Relaxed structures from a DFT study of F on O's site in amorphous In-Ga-Zn oxide (In:Ga:Zn = 4:1:1)

They can include metastable forms and reference structures, such as a clean host or a free molecule. Learned potentials proposed many of the starting structures, and made any amorphous part.

A periodic cell (FGa12In48O101Zn12, charge +1), relaxed in r2SCAN:
174
Lattice="13.0452 0 0 0 13.0452 0 0 0 13.0452" pbc="T T T"
O 3.235 8.458 0.105
O 9.573 2.469 0.325
O 9.867 5.449 0.32
O 5.362 6 0.439
O 0.829 9.722 0.386
In 12.578 11.528 0.368
Ga 2.525 12.731 0.355
O 7.62 8.027 0.492
O 7 3.457 0.614
O 12.352 4.301 0.613
O 0.288 6.9 0.568
O 6.028 9.978 0.719
O 8.516 11.184 0.743
In 6.558 12.132 0.755
O 2.566 1.464 0.889
O 10.823 8.204 0.997
Zn 10.622 1.008 1.239
In 4.09 10.139 1.304
In 4.362 4.378 1.446
O 2.282 4.49 1.424
O 12.607 1.655 1.468
In 8.767 4.136 1.595
In 11.475 6.201 1.572
O 7.468 0.807 1.704
O 4.605 12.2 1.713
Zn 6.508 6.831 1.819
In 1.644 8.04 1.767
O 1.671 12.175 1.936
In 7.912 9.609 1.967
Ga 12.362 3.361 2.262
O 11.943 11.16 2.335
Ga 6.455 2.096 2.579
O 4.739 2.705 2.63
In 1.396 1.094 2.69
O 10.588 3.672 2.659
O 7.949 5.753 2.696
O 2.98 9.416 2.841
In 11.258 9.145 2.855
Zn 0.943 10.722 2.874
O 12.858 5.282 3.042
O 10.08 0.706 3.072
Ga 1.637 4.866 3.136
O 2.396 6.628 3.116
O 5.29 5.464 3.17
O 6.821 8.241 3.212
O 0.28 8.855 3.237
O 6.973 11.227 3.213
O 7.72 3.265 3.369
O 0.754 2.974 3.468
O 10.8 6.988 3.461
O 9.279 9.289 3.549
In 4.576 12.683 3.664
In 8.198 12.902 3.688
O 6.176 0.874 4.074
In 8.738 7.144 4.059
In 11.362 12.341 4.056
Ga 6.75 4.752 4.152
O 0.112 0.294 4.253
O 3 0.863 4.318
In 9.732 2.821 4.338
In 3.933 6.323 4.488
Zn 3.926 2.803 4.588
O 2.762 4.456 4.589
In 6.164 9.683 4.55
Ga 3.105 9.524 4.718
O 1.64 10.867 4.802
O 4.423 10.931 4.836
In 11.93 5.84 4.86
O 11.518 10.286 4.861
O 4.598 8.243 5.146
Zn 13.032 2.385 5.215
O 9.533 12.057 5.189
O 8.465 1.422 5.301
O 10.221 4.7 5.308
O 7.248 6.098 5.334
O 5.78 3.551 5.389
In 0.218 9.366 5.41
In 1.609 12.792 5.631
O 11.178 2.073 5.669
In 9.575 9.986 5.664
O 2.118 8.413 5.899
O 9.248 7.844 6.006
In 6.58 1.607 6.075
O 0.041 4.427 6.088
O 12.343 7.537 6.114
O 7.467 10.075 6.101
O 5.972 12.649 6.576
O 0.935 1.448 6.665
O 3.499 2.845 6.697
In 2.041 4.407 6.724
O 3.876 5.756 6.719
In 9.823 0.732 6.805
Zn 4.373 11.675 6.765
In 11.003 3.824 7.088
In 7.655 6.941 7.187
In 3.922 7.824 7.248
Ga 7.247 11.49 7.24
O 11.666 12.799 7.226
In 5.198 4.134 7.436
O 2.727 12.442 7.451
In 10.719 7.625 7.55
Zn 0.649 8.052 7.618
O 4.172 9.917 7.586
O 0.344 10.084 7.612
Zn 2.714 1.507 7.832
O 9.408 2.622 7.79
O 10.332 9.745 7.779
O 6.577 2.542 7.929
O 8.444 12.689 7.917
O 10.256 5.586 8.034
Ga 12.742 1.044 8.108
O 5.865 7.699 8.301
O 6.957 5.267 8.417
O 12.144 2.755 8.471
In 2.324 10.373 8.533
In 11.653 11.179 8.635
O 2.324 7.935 8.685
O 8.758 7.776 8.824
O 1.859 4.607 8.908
O 12.466 7.173 8.859
O 7.17 10.473 8.872
In 8.383 3.775 9.121
O 1.352 1.46 9.216
O 4.336 2.972 9.272
Zn 5.432 9.52 9.278
Ga 8.834 9.531 9.394
O 5.889 0.17 9.629
Ga 5.852 1.974 9.558
O 12.262 12.927 9.749
In 1.231 6.464 9.82
Ga 6.445 6.662 9.825
In 11.051 5.894 9.944
In 7.838 12.368 9.948
In 0.342 3.258 10.023
O 9.731 11.133 9.952
O 3.879 10.352 10.209
O 1.225 10.899 10.22
O 9.899 4.241 10.514
O 5.015 5.643 10.546
In 1.302 12.932 10.52
O 7.062 2.923 10.69
In 3.358 4.135 10.655
O 12.833 5.168 10.874
O 5.783 8.277 11.003
Zn 10.984 0.648 11.135
O 7.646 6.042 11.14
F 0.888 8.221 11.07
In 4.764 12.125 11.089
O 8.929 0.524 11.225
O 10.842 7.374 11.32
O 8.557 9.216 11.326
O 3.222 0.456 11.39
O 12.123 2.22 11.491
O 2.521 5.991 11.481
O 6.654 11.242 11.558
O 1.658 3.261 11.704
In 2.219 9.811 11.731
In 6.357 4.59 11.992
In 4.299 7.08 12.022
O 11.639 10.324 11.95
Ga 6.846 9.369 12.132
In 9.723 11.055 12.115
In 10.843 3.719 12.263
In 9.054 7.198 12.306
O 4.469 3.591 12.431
O 5.833 0.684 12.521
In 7.747 1.717 12.527
In 12.247 8.442 12.469
O 0.817 12.908 12.521
Zn 4.139 1.725 12.7
O 3.383 11.247 12.718
Zn 0.622 1.895 12.838
In 1.088 5.069 12.799
O 10.916 12.746 12.886

A periodic cell (FGa12In48O101Zn12, charge +1), relaxed in HSE06:
174
Lattice="13.0452 0 0 0 13.0452 0 0 0 13.0452" pbc="T T T"
O 3.24 8.466 0.093
O 9.573 2.468 0.314
O 9.868 5.447 0.345
Ga 2.494 12.732 0.334
O 0.831 9.724 0.375
In 12.56 11.511 0.354
O 5.358 5.997 0.451
O 7.643 8.027 0.498
O 7.032 3.471 0.585
O 12.351 4.306 0.611
O 0.304 6.895 0.573
O 6.033 9.971 0.718
O 8.503 11.159 0.715
In 6.57 12.129 0.763
O 2.554 1.454 0.89
O 10.869 8.193 1.019
Zn 10.614 1.003 1.232
In 4.1 10.143 1.295
O 2.29 4.506 1.422
O 12.6 1.662 1.46
In 4.363 4.382 1.45
In 8.768 4.132 1.603
In 11.484 6.203 1.576
O 7.466 0.802 1.722
O 4.644 12.172 1.735
Zn 6.526 6.833 1.822
In 1.648 8.048 1.762
O 1.676 12.183 1.933
In 7.923 9.605 1.97
Ga 12.353 3.361 2.261
O 11.95 11.147 2.323
Ga 6.461 2.08 2.609
O 4.757 2.714 2.622
In 1.371 1.089 2.68
O 10.575 3.634 2.664
O 7.951 5.746 2.711
O 2.994 9.412 2.823
In 11.273 9.133 2.86
Zn 0.936 10.729 2.863
O 12.849 5.27 3.048
O 10.077 0.664 3.062
Ga 1.631 4.872 3.129
O 2.385 6.635 3.112
O 5.281 5.465 3.187
O 6.838 8.248 3.222
O 0.289 8.853 3.231
O 7.019 11.209 3.218
O 7.715 3.269 3.377
O 0.741 2.962 3.462
O 10.803 6.969 3.469
O 9.299 9.271 3.538
In 4.552 12.692 3.658
In 8.208 12.891 3.693
In 11.356 12.321 4.039
O 6.165 0.853 4.087
In 8.745 7.139 4.064
O 0.1 0.272 4.238
Ga 6.743 4.756 4.159
O 2.986 0.859 4.309
In 9.727 2.831 4.356
In 3.917 6.335 4.478
In 6.176 9.689 4.545
Zn 3.917 2.823 4.588
O 2.751 4.471 4.584
Ga 3.11 9.525 4.697
O 1.641 10.861 4.787
O 4.435 10.93 4.817
In 11.937 5.838 4.869
O 11.529 10.275 4.854
O 4.599 8.243 5.137
Zn 13.025 2.391 5.225
O 9.544 12.05 5.186
O 8.461 1.421 5.299
O 10.248 4.691 5.319
O 7.275 6.081 5.346
O 5.769 3.539 5.392
In 0.23 9.353 5.396
In 9.582 9.982 5.649
In 1.597 12.777 5.604
O 11.164 2.082 5.678
O 2.125 8.426 5.881
O 9.239 7.847 6.006
In 6.576 1.597 6.072
O 0.059 4.431 6.088
O 12.344 7.54 6.117
O 7.477 10.095 6.085
O 5.975 12.65 6.603
O 0.907 1.402 6.659
O 3.468 2.861 6.71
In 2.045 4.434 6.73
O 3.878 5.762 6.71
In 9.807 0.75 6.811
Zn 4.378 11.661 6.75
In 11.003 3.826 7.1
In 7.652 6.939 7.193
In 3.91 7.829 7.236
Ga 7.261 11.494 7.239
O 11.626 12.821 7.246
In 5.188 4.124 7.433
O 2.723 12.433 7.411
In 10.716 7.631 7.544
Zn 0.627 8.095 7.647
O 4.157 9.91 7.591
O 0.354 10.11 7.609
Zn 2.667 1.482 7.787
O 9.406 2.643 7.808
O 10.347 9.751 7.756
O 6.562 2.539 7.907
O 8.447 12.693 7.926
O 10.298 5.597 8.042
Ga 12.727 1.042 8.118
O 5.858 7.689 8.303
O 6.965 5.269 8.423
O 12.158 2.762 8.467
In 2.329 10.388 8.53
In 11.63 11.191 8.605
O 2.32 7.926 8.669
O 8.772 7.79 8.799
O 1.858 4.619 8.907
O 12.464 7.197 8.877
O 7.17 10.477 8.867
In 8.396 3.798 9.14
O 1.344 1.453 9.219
O 4.375 3.035 9.284
Zn 5.428 9.518 9.285
Ga 8.817 9.531 9.398
Ga 5.865 1.997 9.549
O 5.894 0.197 9.662
O 12.263 12.908 9.741
In 1.24 6.468 9.817
Ga 6.425 6.656 9.829
In 11.075 5.908 9.949
In 0.347 3.266 10.019
O 9.72 11.122 9.953
In 7.829 12.372 9.95
O 3.888 10.376 10.21
O 1.259 10.908 10.222
O 9.907 4.274 10.526
In 1.294 12.931 10.519
O 5.012 5.65 10.572
O 7.075 2.938 10.681
In 3.359 4.143 10.667
O 12.85 5.174 10.86
O 5.775 8.273 11.017
Zn 10.98 0.647 11.136
O 7.63 6.045 11.144
F 0.901 8.225 11.076
In 4.766 12.134 11.097
O 8.912 0.533 11.217
O 8.547 9.204 11.32
O 3.211 0.44 11.411
O 10.839 7.348 11.356
O 12.112 2.235 11.48
O 2.524 5.99 11.482
O 6.645 11.242 11.549
O 1.653 3.272 11.696
In 2.228 9.822 11.737
In 6.351 4.59 11.992
In 4.301 7.077 12.039
O 11.619 10.295 11.974
Ga 6.846 9.374 12.134
In 9.718 11.036 12.106
In 10.835 3.724 12.269
In 9.04 7.175 12.3
O 4.471 3.59 12.439
O 5.847 0.682 12.543
In 7.746 1.724 12.521
In 12.254 8.427 12.476
O 0.791 12.899 12.51
Zn 4.143 1.719 12.721
O 3.379 11.252 12.732
Zn 0.605 1.897 12.829
In 1.089 5.071 12.796
O 10.905 12.728 12.875

A periodic cell (FGa12In48O101Zn12, charge -1), relaxed in r2SCAN:
174
Lattice="13.0452 0 0 0 13.0452 0 0 0 13.0452" pbc="T T T"
O 3.308 8.475 0.07
O 9.604 2.434 0.341
O 9.947 5.424 0.281
In 12.575 11.392 0.335
O 5.349 6.003 0.445
O 7.543 8.037 0.482
Ga 2.569 12.684 0.537
O 7.049 3.494 0.594
O 12.389 4.275 0.598
O 0.391 6.853 0.628
O 1.142 9.995 0.64
O 6.037 10.012 0.727
O 8.53 11.216 0.8
In 6.57 12.147 0.753
O 2.566 1.466 0.871
O 10.488 8.142 1.058
Zn 10.668 0.975 1.25
In 4.102 10.144 1.314
O 2.305 4.413 1.447
In 4.384 4.356 1.432
O 12.632 1.662 1.5
In 11.562 6.334 1.454
In 8.812 4.148 1.586
O 7.47 0.817 1.722
In 1.644 8.061 1.727
O 4.651 12.215 1.721
Zn 6.494 6.831 1.818
In 7.943 9.579 1.961
O 1.979 12.246 2.243
Ga 12.361 3.397 2.271
O 11.985 11.15 2.345
Ga 6.443 2.062 2.627
O 4.74 2.696 2.647
In 1.38 1.146 2.743
O 10.579 3.613 2.677
O 7.955 5.746 2.665
In 11.227 9.128 2.778
Zn 0.987 10.702 2.773
O 3.046 9.35 2.851
O 12.857 5.262 3.017
O 10.083 0.644 3.07
Ga 1.645 4.885 3.124
O 2.408 6.627 3.087
O 5.279 5.453 3.168
O 6.835 8.226 3.215
O 0.247 8.833 3.207
O 7.016 11.186 3.212
O 7.71 3.259 3.373
O 0.727 2.982 3.52
O 10.835 6.976 3.472
O 9.281 9.282 3.587
In 4.434 12.722 3.646
In 8.191 12.871 3.685
In 8.763 7.12 4.03
O 6.129 0.823 4.084
Ga 6.728 4.731 4.137
In 11.356 12.289 4.068
O 0.084 0.281 4.278
O 2.965 0.934 4.414
In 9.713 2.796 4.352
In 3.92 6.344 4.477
In 6.159 9.696 4.523
Zn 3.905 2.82 4.63
O 2.746 4.469 4.596
Ga 3.119 9.513 4.716
In 11.932 5.795 4.831
O 1.647 10.826 4.782
O 4.414 10.951 4.815
O 11.498 10.253 4.899
Zn 13.019 2.344 5.247
O 4.623 8.25 5.15
O 9.522 12.039 5.213
O 8.436 1.396 5.292
O 10.222 4.67 5.324
O 7.238 6.078 5.291
In 0.226 9.318 5.339
O 5.762 3.537 5.4
In 1.564 12.734 5.649
O 11.159 2.037 5.68
In 9.531 9.96 5.666
O 2.129 8.33 5.843
O 9.202 7.794 6.022
In 6.546 1.586 6.073
O 0.026 4.407 6.11
O 12.382 7.48 6.14
O 7.426 10.059 6.117
O 5.949 12.649 6.611
O 0.884 1.384 6.7
O 3.475 2.85 6.732
In 2.041 4.427 6.729
O 3.873 5.746 6.706
Zn 4.352 11.665 6.744
In 9.806 0.702 6.799
In 11.021 3.797 7.094
In 7.516 6.983 7.124
In 3.888 7.816 7.242
Ga 7.218 11.482 7.256
O 11.625 12.76 7.298
In 5.207 4.155 7.462
In 10.734 7.597 7.485
O 0.418 10.081 7.527
O 2.715 12.442 7.456
Zn 0.693 8.07 7.585
O 4.12 9.921 7.569
Zn 2.67 1.483 7.816
O 9.409 2.612 7.767
O 10.136 9.631 7.83
O 6.58 2.529 7.93
O 8.431 12.675 7.921
O 10.347 5.618 8.035
Ga 12.722 1.011 8.181
O 5.76 7.679 8.264
O 6.986 5.264 8.393
O 12.143 2.744 8.505
In 2.312 10.414 8.568
O 2.308 7.927 8.702
In 11.629 11.126 8.655
O 1.861 4.632 8.909
O 7.105 10.492 8.886
O 12.459 7.391 8.986
O 8.329 7.73 8.957
In 8.345 3.727 9.098
O 1.35 1.446 9.242
Zn 5.386 9.501 9.246
O 4.371 3.039 9.273
Ga 8.728 9.509 9.406
O 5.906 0.184 9.625
Ga 5.84 1.984 9.568
Ga 6.68 6.779 9.837
O 12.283 12.937 9.806
In 1.251 6.472 9.856
In 0.387 3.255 10.035
In 10.993 5.795 9.983
O 9.665 11.132 9.985
In 7.84 12.389 9.963
O 3.86 10.378 10.206
O 1.188 10.866 10.305
O 9.909 4.102 10.487
O 5.131 5.696 10.537
In 11.991 8.981 10.564
In 1.312 12.941 10.606
O 7.064 2.919 10.688
In 3.42 4.19 10.668
O 12.83 5.176 10.841
O 5.825 8.328 10.965
O 10.721 7.431 11.117
In 4.775 12.147 11.081
O 3.26 0.524 11.242
Zn 10.998 0.656 11.153
O 7.753 6.076 11.235
F 0.902 8.235 11.183
O 8.945 0.536 11.255
O 8.556 9.249 11.365
O 12.191 2.196 11.524
O 2.568 6.011 11.478
O 6.672 11.276 11.58
O 1.703 3.299 11.71
In 2.252 9.842 11.817
In 6.417 4.645 11.985
In 4.369 7.101 11.978
Ga 6.842 9.386 12.147
In 9.681 11.082 12.146
O 11.512 10.107 12.198
In 10.873 3.678 12.277
O 4.516 3.59 12.422
O 5.836 0.708 12.522
In 7.747 1.742 12.538
In 9.175 7.313 12.471
Zn 4.097 1.723 12.619
O 0.886 12.833 12.646
O 3.467 11.328 12.714
In 1.129 5.088 12.831
Zn 0.682 1.891 12.877
O 10.971 12.707 12.881

A periodic cell (FGa12In48O101Zn12, charge -1), relaxed in HSE06:
174
Lattice="13.0452 0 0 0 13.0452 0 0 0 13.0452" pbc="T T T"
O 3.306 8.493 0.04
O 9.609 2.444 0.335
O 9.96 5.42 0.3
In 12.551 11.375 0.323
O 5.345 6.015 0.462
O 7.584 8.052 0.495
Ga 2.523 12.688 0.5
O 7.084 3.519 0.571
O 12.395 4.267 0.609
O 0.411 6.828 0.65
O 1.138 10 0.619
O 6.039 10.004 0.728
In 6.576 12.153 0.749
O 8.509 11.2 0.776
O 2.541 1.459 0.871
O 10.526 8.104 1.069
Zn 10.653 0.969 1.246
In 4.107 10.155 1.294
O 2.317 4.418 1.446
In 4.391 4.37 1.442
O 12.621 1.655 1.502
In 11.581 6.317 1.465
In 8.82 4.149 1.596
O 7.468 0.812 1.748
In 1.647 8.071 1.711
O 4.687 12.188 1.742
Zn 6.526 6.839 1.815
In 7.946 9.589 1.972
O 1.974 12.248 2.217
Ga 12.354 3.382 2.28
O 11.985 11.122 2.333
O 4.759 2.708 2.638
In 1.357 1.125 2.739
Ga 6.449 2.05 2.66
O 10.568 3.573 2.691
O 7.963 5.741 2.678
In 11.239 9.1 2.779
O 3.063 9.342 2.817
Zn 0.984 10.7 2.753
O 12.856 5.241 3.034
O 10.083 0.59 3.061
Ga 1.645 4.895 3.111
O 2.412 6.63 3.063
O 5.272 5.454 3.19
O 6.857 8.232 3.227
O 0.254 8.823 3.195
O 7.054 11.174 3.233
O 7.707 3.264 3.387
O 0.711 2.95 3.525
O 10.837 6.949 3.484
O 9.301 9.267 3.577
In 4.43 12.72 3.641
In 8.203 12.861 3.694
In 8.77 7.115 4.036
O 6.118 0.812 4.103
Ga 6.72 4.731 4.148
In 11.35 12.25 4.051
O 0.072 0.237 4.269
O 2.957 0.912 4.404
In 9.708 2.804 4.38
In 3.9 6.355 4.467
In 6.173 9.694 4.526
Zn 3.892 2.832 4.629
O 2.73 4.482 4.589
Ga 3.132 9.497 4.681
In 11.942 5.789 4.844
O 1.662 10.81 4.75
O 4.426 10.939 4.79
O 11.509 10.228 4.898
O 4.639 8.244 5.132
O 9.538 12.029 5.217
O 8.437 1.389 5.294
Zn 13.009 2.327 5.261
O 10.254 4.653 5.339
O 7.264 6.055 5.306
In 0.251 9.305 5.326
O 5.752 3.519 5.406
In 1.554 12.702 5.626
O 11.144 2.031 5.699
In 9.537 9.953 5.662
O 2.153 8.296 5.785
O 9.19 7.787 6.024
In 6.55 1.572 6.078
O 0.042 4.41 6.12
O 12.377 7.487 6.13
O 7.436 10.086 6.103
O 5.943 12.648 6.627
O 0.844 1.317 6.701
O 3.441 2.86 6.737
In 2.045 4.448 6.737
O 3.875 5.74 6.691
Zn 4.356 11.643 6.717
In 9.799 0.701 6.813
In 11.021 3.798 7.113
In 7.513 6.964 7.137
In 3.879 7.812 7.223
Ga 7.223 11.49 7.259
O 2.719 12.433 7.411
O 11.575 12.748 7.374
In 5.204 4.149 7.454
In 10.739 7.607 7.472
O 0.499 10.068 7.46
Zn 0.679 8.084 7.604
O 4.106 9.908 7.556
Zn 2.624 1.458 7.766
O 9.407 2.63 7.783
O 10.081 9.614 7.824
O 6.564 2.526 7.912
O 8.405 12.704 7.927
O 10.357 5.636 8.034
Ga 12.699 1.001 8.207
O 5.739 7.665 8.252
O 6.989 5.256 8.4
O 12.159 2.753 8.502
In 2.322 10.428 8.548
O 2.313 7.89 8.678
In 11.605 11.116 8.727
O 1.857 4.643 8.91
O 7.09 10.504 8.879
O 12.473 7.329 8.965
O 8.274 7.738 8.964
In 8.362 3.75 9.116
O 1.356 1.456 9.24
Zn 5.383 9.491 9.239
O 4.405 3.103 9.281
Ga 8.702 9.519 9.396
Ga 5.852 2.018 9.564
O 5.9 0.223 9.663
O 12.293 12.97 9.835
In 1.256 6.475 9.861
Ga 6.682 6.798 9.852
In 0.396 3.264 10.033
In 11.032 5.815 9.97
O 9.599 11.16 10.003
In 7.824 12.414 9.973
O 3.881 10.398 10.194
O 1.258 10.918 10.287
O 9.928 4.145 10.489
In 11.955 9.021 10.53
O 5.136 5.715 10.564
In 1.31 12.967 10.608
O 7.072 2.951 10.68
In 3.428 4.207 10.682
O 12.845 5.176 10.845
O 5.823 8.332 10.981
O 10.716 7.443 11.092
F 0.893 8.277 11.142
In 4.769 12.155 11.084
O 8.923 0.596 11.229
Zn 10.985 0.674 11.166
O 3.251 0.514 11.289
O 7.746 6.092 11.258
O 8.548 9.246 11.358
O 12.185 2.228 11.527
O 2.569 6.017 11.481
O 6.655 11.29 11.584
O 1.71 3.313 11.699
In 2.253 9.862 11.805
In 6.418 4.662 11.99
In 4.373 7.106 11.991
In 9.678 11.054 12.144
Ga 6.848 9.394 12.152
O 11.485 10.076 12.234
In 10.869 3.696 12.281
O 4.522 3.602 12.434
O 5.853 0.726 12.549
In 7.746 1.766 12.533
In 9.2 7.316 12.472
O 0.849 12.827 12.632
Zn 4.104 1.731 12.651
O 3.461 11.337 12.722
In 1.135 5.081 12.831
Zn 0.66 1.9 12.881
O 10.947 12.692 12.871
